Relaxed structures from a DFT study of one V atom on free-standing monolayer h-BN with a six-atom hole (one ring) whose 6 rim atoms each carry one H

They can include metastable forms and reference structures, such as a clean host or a free molecule. Learned potentials proposed many of the starting structures, and made any amorphous part.

A slab (B33H6N33V, net moment 1 μB), relaxed in r2SCAN+rVV10:
73
Lattice="14.9964 0 0 -7.4982 12.9873 0 0 0 14" pbc="T T F"
H -5.625 11.781 5.757
N -4.98 11.515 6.515
H 1.472 0.883 6.646
H 5.836 11.966 6.625
B -3.737 12.268 6.644
N 3.749 0.729 6.661
B 2.538 1.474 6.719
B 5.008 1.46 6.747
B -4.995 10.054 6.707
N 6.244 0.733 6.805
B 7.496 1.458 6.848
N 2.497 2.888 6.796
N 4.995 2.898 6.78
N 7.491 2.9 6.845
B 3.752 3.627 6.8
B 6.247 3.628 6.819
N 3.747 5.063 6.832
N 6.244 5.065 6.833
B 4.999 5.797 6.83
N 4.998 7.235 6.835
N 9.997 7.221 6.848
B 6.252 7.98 6.843
B 8.744 7.953 6.83
N -3.738 9.374 6.819
N 8.76 9.383 6.792
B -2.499 10.101 6.831
B 4.994 10.098 6.842
N 4.938 11.522 6.793
N -2.505 11.554 6.794
B -1.251 12.277 6.838
N 8.739 0.735 6.889
N 11.238 0.74 6.95
B 9.985 1.459 6.916
H -0.033 1.954 6.85
N 9.987 2.9 6.917
N -0.01 2.958 6.896
B 1.239 3.625 6.861
B 8.739 3.626 6.878
B 11.233 3.623 6.942
N 1.248 5.063 6.893
N 8.741 5.064 6.87
N 11.24 5.061 6.921
B -2.506 5.782 6.937
B -0.005 5.784 6.927
B 2.496 5.786 6.87
B 7.493 5.796 6.853
B 9.991 5.784 6.88
N -2.5 7.221 6.919
N -0.004 7.225 6.926
N 2.493 7.223 6.889
N 7.495 7.231 6.855
B -3.75 7.932 6.87
B -1.253 7.943 6.916
B 1.246 7.946 6.911
B 3.745 7.947 6.87
N -1.253 9.389 6.891
N 1.241 9.389 6.914
N 3.734 9.381 6.883
N 6.251 9.412 6.858
B -0.003 10.11 6.903
B 2.495 10.109 6.905
N -0.009 11.556 6.895
N 2.486 11.555 6.923
B 1.244 12.276 6.908
B 3.745 12.271 6.891
N 12.483 2.896 6.995
B -1.261 3.628 6.957
N -1.258 5.067 6.954
B 7.513 10.198 6.999
B 12.453 1.471 7.053
H 13.486 0.865 7.205
V -6.792 12.224 7.491
H 7.534 10.77 8.243

A slab (B33H6N33V, net moment 3 μB), relaxed in r2SCAN+rVV10:
73
Lattice="14.9964 0 0 -7.4982 12.9873 0 0 0 14" pbc="T T F"
H 0.031 1.948 5.958
H 5.825 11.985 5.952
H 1.506 0.856 6.074
B 2.543 1.454 6.122
N 0.014 2.949 6.059
N 2.52 2.881 6.121
B -1.239 3.615 6.149
B 1.267 3.614 6.115
N 6.262 9.362 6.117
B 5.001 10.081 6.111
B 7.509 10.056 6.118
H 7.509 11.253 6.068
N 4.95 11.499 6.054
B 3.747 12.251 6.146
N 3.765 0.721 6.174
N 6.263 0.715 6.203
N 8.757 0.713 6.198
N 11.252 0.711 6.205
H 13.541 0.839 6.172
B 5.018 1.439 6.188
B 7.511 1.435 6.203
B 10.003 1.435 6.206
N 5.015 2.88 6.182
N 7.512 2.878 6.206
N 10.01 2.878 6.221
N 12.507 2.885 6.207
B 3.77 3.605 6.164
B 6.265 3.6 6.196
B 8.76 3.599 6.213
B 11.256 3.605 6.207
N 3.765 5.045 6.182
N 6.263 5.041 6.194
N 8.761 5.041 6.206
N 11.258 5.045 6.199
N -1.24 5.054 6.185
N 1.267 5.053 6.174
B -2.489 5.769 6.202
B 0.013 5.77 6.187
B 2.514 5.768 6.188
B 5.013 5.763 6.188
B 7.512 5.76 6.196
B 10.009 5.763 6.203
N -2.487 7.209 6.212
N 0.012 7.21 6.206
N 2.511 7.207 6.201
N 5.011 7.203 6.18
N 7.511 7.202 6.181
N 10.01 7.204 6.202
B -3.736 7.927 6.207
B -1.238 7.93 6.213
B 1.261 7.929 6.205
B 3.759 7.924 6.187
B 6.26 7.918 6.162
B 8.76 7.92 6.186
N -3.734 9.365 6.206
N -1.237 9.371 6.217
N 1.259 9.37 6.205
N 3.755 9.362 6.172
N 8.755 9.364 6.171
B -4.981 10.088 6.196
B -2.486 10.092 6.212
B 0.01 10.092 6.212
B 2.507 10.089 6.185
N -4.934 11.505 6.21
N -2.48 11.536 6.206
N 0.01 11.535 6.211
N 2.5 11.532 6.182
H -5.804 12.008 6.214
B -3.73 12.255 6.197
B -1.236 12.257 6.207
B 1.256 12.256 6.201
B 12.471 1.456 6.332
V 13.912 0.621 8.048

A slab (B33H6N33V, net moment 1 μB), relaxed in r2SCAN+rVV10:
73
Lattice="14.9964 0 0 -7.4982 12.9873 0 0 0 14" pbc="T T F"
H 0.005 2.285 6.069
H 1.552 0.837 6.775
H 13.458 0.835 6.789
N 0.006 2.965 6.83
N 2.511 2.907 7.14
N 12.499 2.906 7.148
B -1.269 3.65 7.061
B 1.282 3.651 7.057
B 2.511 1.462 7.239
B 12.499 1.461 7.248
B 3.761 3.62 7.313
B 11.249 3.62 7.319
N -1.247 5.068 7.26
N 1.261 5.069 7.257
B 0.007 5.789 7.306
N 3.743 0.733 7.41
N 11.267 0.733 7.422
B 4.999 1.449 7.439
B 10.011 1.449 7.447
N 5.002 2.893 7.406
N 10.008 2.893 7.412
N 3.757 5.06 7.379
N 11.253 5.059 7.384
B -2.498 5.785 7.379
B 2.512 5.785 7.375
N 0.007 7.222 7.42
N 6.252 0.73 7.49
N 8.758 0.73 7.494
B 7.505 1.448 7.489
N 7.505 2.891 7.479
B 6.254 3.611 7.46
B 8.755 3.611 7.462
N 6.255 5.053 7.482
N 8.755 5.053 7.484
B 5.007 5.776 7.469
B 7.505 5.771 7.517
B 10.003 5.776 7.472
N -2.492 7.22 7.468
N 2.505 7.22 7.466
N 5.004 7.215 7.532
N 10.005 7.215 7.532
B -3.741 7.939 7.527
B -1.243 7.945 7.47
B 1.257 7.945 7.469
B 3.754 7.939 7.526
N -1.242 9.384 7.514
N 1.255 9.384 7.515
B -2.491 10.107 7.535
B 0.007 10.108 7.516
B 2.505 10.107 7.538
N -2.486 11.55 7.518
N 0.007 11.551 7.518
N 2.499 11.55 7.524
B -3.738 12.272 7.498
B -1.242 12.272 7.508
B 1.255 12.272 7.512
B 3.751 12.272 7.511
N 7.505 7.213 7.572
B 6.254 7.931 7.588
B 8.756 7.931 7.587
N -3.737 9.376 7.561
N 3.75 9.376 7.564
N 6.258 9.374 7.65
N 8.752 9.374 7.645
B -4.985 10.099 7.599
B 4.998 10.099 7.609
N -4.936 11.515 7.562
N 4.949 11.515 7.583
H -5.809 12.016 7.584
H 5.821 12.018 7.616
B 7.505 10.062 7.705
H 7.506 11.263 7.803
V 0.013 1.047 7.931

A slab (B33H6N33V, net moment 1 μB), relaxed in r2SCAN+rVV10:
73
Lattice="14.9964 0 0 -7.4982 12.9873 0 0 0 14" pbc="T T F"
H 7.487 11.067 5.849
H -0.028 1.982 6.326
N -0.002 2.973 6.513
H 1.48 0.858 6.643
N 2.507 2.89 6.64
B 1.251 3.625 6.61
V 6.747 12.561 6.64
B 2.531 1.466 6.681
N 5.006 2.894 6.749
B -1.251 3.626 6.676
B 3.758 3.617 6.711
N -1.251 5.068 6.734
N 1.256 5.064 6.705
N 3.755 5.057 6.746
B 0.001 5.781 6.725
B 2.503 5.778 6.745
B 7.485 10.126 6.707
N 3.75 0.734 6.766
N 6.255 0.73 6.783
B 5.008 1.453 6.763
B 7.505 1.451 6.811
N 7.506 2.893 6.807
N 10.007 2.887 6.838
N 12.512 2.876 6.788
B 6.258 3.616 6.784
B 8.758 3.613 6.817
B 11.262 3.604 6.8
N 6.255 5.058 6.801
N 8.753 5.056 6.811
N 11.252 5.052 6.779
B -2.498 5.781 6.766
B 5.004 5.777 6.8
B 7.505 5.781 6.816
B 10.003 5.779 6.805
N -2.497 7.222 6.771
N 0.002 7.224 6.754
N 2.5 7.219 6.784
N 7.5 7.225 6.835
N 9.998 7.224 6.82
B -3.746 7.941 6.787
B -1.249 7.943 6.764
B 1.25 7.941 6.782
B 3.747 7.932 6.835
B 8.748 7.955 6.831
N -3.741 9.379 6.78
N -1.246 9.386 6.772
N 1.25 9.385 6.818
N 8.74 9.401 6.807
B -4.991 10.098 6.832
B -2.497 10.106 6.775
B -0.001 10.107 6.793
N -2.489 11.551 6.769
N 0.003 11.551 6.795
B -3.74 12.268 6.82
B -1.245 12.272 6.776
N 8.754 0.727 6.854
B 10.006 1.446 6.896
B 12.522 1.434 6.943
N 5 7.22 6.852
B 6.251 7.943 6.87
N 3.74 9.375 6.897
N 6.238 9.391 6.9
B 2.492 10.102 6.889
N -4.935 11.514 6.925
N 2.494 11.547 6.93
B 1.246 12.273 6.852
N 11.254 0.717 7.015
B 4.985 10.069 7.017
H -5.805 11.996 7.097
B 3.719 12.275 7.087
N 4.967 11.516 7.275
H 13.496 0.972 7.607
H 5.466 11.741 8.151

A slab (B33H6N33V, net moment 3 μB), relaxed in r2SCAN+rVV10:
73
Lattice="14.9964 0 0 -7.4982 12.9873 0 0 0 14" pbc="T T F"
H 5.419 11.795 5.908
H -5.804 11.97 6.601
H -0.034 1.975 6.736
N -4.932 11.504 6.816
N 4.974 11.533 6.814
N -0.003 2.963 6.946
B -3.74 12.261 6.931
N 3.75 0.728 6.955
N 6.254 0.727 7.008
N 8.753 0.724 7.043
B 5.008 1.449 6.98
B 7.504 1.448 7.018
B 2.532 1.461 7.019
N 2.505 2.885 7.006
N 5.005 2.891 6.992
N 7.505 2.891 7.006
N 10.005 2.886 7.045
B 1.25 3.619 7.024
B 3.758 3.614 7.012
B 6.257 3.614 7.002
B 8.756 3.612 7.019
N 3.755 5.055 7.05
N 6.254 5.056 7.009
N 8.753 5.055 7.008
N 11.253 5.05 7.046
B 5.005 5.776 7.034
B 7.505 5.779 7.01
B 10.004 5.777 7.019
N 5.003 7.22 7.049
N 7.501 7.223 7.017
N 10 7.222 7.012
B 6.253 7.944 7.032
B 8.75 7.952 7.008
N -3.738 9.375 7.048
N 8.746 9.398 7.033
B -4.986 10.093 6.969
B 4.992 10.077 7.007
N -2.49 11.547 7.035
B 3.722 12.274 7.017
N 11.254 0.713 7.09
H 1.483 0.851 7.111
B 10.004 1.446 7.052
N 12.509 2.876 7.11
B -1.253 3.624 7.07
B 11.26 3.603 7.057
N -1.25 5.065 7.128
N 1.257 5.059 7.117
B -2.498 5.778 7.101
B 0.002 5.777 7.136
B 2.503 5.775 7.108
N -2.496 7.219 7.109
N 2.502 7.217 7.142
B -3.744 7.937 7.061
B -1.247 7.94 7.132
B 3.75 7.932 7.11
N -1.245 9.383 7.117
N 1.251 9.382 7.145
N 3.746 9.377 7.11
N 6.245 9.392 7.061
B -2.495 10.102 7.064
B 0 10.104 7.127
B 2.495 10.1 7.117
N 0 11.548 7.106
N 2.492 11.545 7.107
B -1.247 12.269 7.054
B 1.244 12.271 7.096
N 0.004 7.22 7.154
B 1.251 7.938 7.153
B 7.5 10.12 7.22
V 6.808 12.586 7.218
B 12.51 1.433 7.269
H 13.342 0.973 8.092
H 7.536 11.059 8.056

A slab (B33H6N33V, net moment 3 μB), relaxed in r2SCAN+rVV10:
73
Lattice="14.9964 0 0 -7.4982 12.9873 0 0 0 14" pbc="T T F"
H 5.429 11.788 5.911
H -0.032 1.975 6.678
H -5.806 11.973 6.709
N 4.976 11.531 6.814
N -0.002 2.963 6.89
N -4.934 11.505 6.916
N 3.75 0.728 7.01
N 6.254 0.726 7.043
N 8.753 0.724 7.043
B 5.008 1.449 7.017
B 7.504 1.448 7.031
B 10.005 1.445 7.036
B 2.531 1.462 7.049
N 2.505 2.885 7.004
N 5.005 2.89 7.013
N 7.505 2.89 7.014
N 10.005 2.886 7.027
B -1.252 3.624 7.022
B 1.25 3.619 6.993
B 3.758 3.613 7.017
B 6.257 3.613 7.015
B 8.757 3.611 7.017
B 11.261 3.603 7.03
N 3.755 5.054 7.046
N 6.255 5.056 7.021
N 8.753 5.054 7.013
N 11.253 5.05 7.029
B 5.005 5.776 7.041
B 7.505 5.779 7.025
B 10.004 5.777 7.024
N 7.501 7.223 7.044
N 9.999 7.222 7.04
B 8.75 7.952 7.047
B -4.987 10.093 7.045
B 4.992 10.075 7.016
B -3.74 12.261 7.007
B 3.723 12.273 7.007
N 11.255 0.713 7.069
H 1.481 0.857 7.146
N 12.51 2.876 7.069
N -1.25 5.064 7.091
N 1.256 5.059 7.088
B -2.497 5.778 7.084
B 0.002 5.777 7.107
B 2.503 5.774 7.094
N -2.495 7.218 7.116
N 0.004 7.22 7.141
N 2.502 7.216 7.133
N 5.003 7.22 7.058
B -3.744 7.937 7.093
B -1.247 7.939 7.139
B 1.251 7.937 7.145
B 3.75 7.931 7.111
B 6.254 7.943 7.054
N -3.738 9.374 7.107
N -1.244 9.382 7.145
N 1.251 9.381 7.146
N 3.745 9.376 7.111
N 6.244 9.391 7.087
N 8.745 9.397 7.093
B -2.494 10.102 7.116
B 0.001 10.103 7.144
B 2.495 10.099 7.117
N -2.49 11.547 7.096
N 0.002 11.548 7.128
N 2.493 11.544 7.103
B -1.246 12.269 7.094
B 1.245 12.271 7.101
B 12.511 1.435 7.243
V 6.803 12.59 7.23
B 7.497 10.119 7.261
H 13.337 0.987 8.081
H 7.519 11.065 8.089

A slab (B33H6N33), relaxed in r2SCAN+rVV10:
72
Lattice="14.9964 0 0 -7.4982 12.9873 0 0 0 14" pbc="T T F"
N 3.761 0.738 6.992
N 6.258 0.733 6.99
N 8.752 0.733 6.989
N 11.249 0.738 6.992
H 1.502 0.873 7.006
H 13.508 0.873 7.006
B 2.537 1.471 7.003
B 5.013 1.457 6.993
B 7.505 1.454 6.99
B 9.996 1.457 6.993
B 12.472 1.471 7.003
H 0.007 1.956 7.027
N 2.514 2.897 7.01
N 5.009 2.898 6.997
N 7.505 2.897 6.992
N 10.001 2.898 6.997
N 12.495 2.897 7.01
N 0.007 2.961 7.025
B -1.245 3.627 7.016
B 1.258 3.627 7.016
B 3.763 3.623 7.003
B 6.258 3.619 6.995
B 8.752 3.619 6.994
B 11.247 3.623 7.003
N -1.247 5.069 7.012
N 1.26 5.069 7.012
N 3.758 5.063 7.002
N 6.256 5.06 6.994
N 8.754 5.06 6.994
N 11.251 5.063 7.002
B -2.494 5.785 7.004
B 0.007 5.786 7.01
B 2.508 5.785 7.005
B 5.007 5.782 6.996
B 7.505 5.779 6.992
B 10.003 5.782 6.996
N -2.492 7.225 6.999
N 0.007 7.227 7.003
N 2.506 7.226 6.999
N 5.005 7.222 6.992
N 7.505 7.221 6.988
N 10.005 7.222 6.992
B -3.74 7.944 6.992
B -1.242 7.947 6.998
B 1.256 7.947 6.998
B 3.754 7.944 6.993
B 6.254 7.938 6.987
B 8.755 7.938 6.986
N -3.737 9.382 6.987
N -1.241 9.389 6.993
N 1.255 9.389 6.993
N 3.75 9.382 6.987
N 6.259 9.382 6.981
N 8.751 9.382 6.981
B -4.985 10.105 6.981
B -2.49 10.11 6.989
B 0.007 10.11 6.992
B 2.503 10.11 6.989
B 4.998 10.105 6.981
B 7.505 10.075 6.978
H 7.505 11.271 6.973
N -4.936 11.522 6.978
N 4.949 11.522 6.978
N -2.484 11.553 6.987
N 0.007 11.554 6.989
N 2.497 11.553 6.987
H -5.806 12.024 6.975
H 5.819 12.024 6.975
B -3.733 12.272 6.986
B -1.24 12.275 6.989
B 1.253 12.275 6.989
B 3.747 12.272 6.986
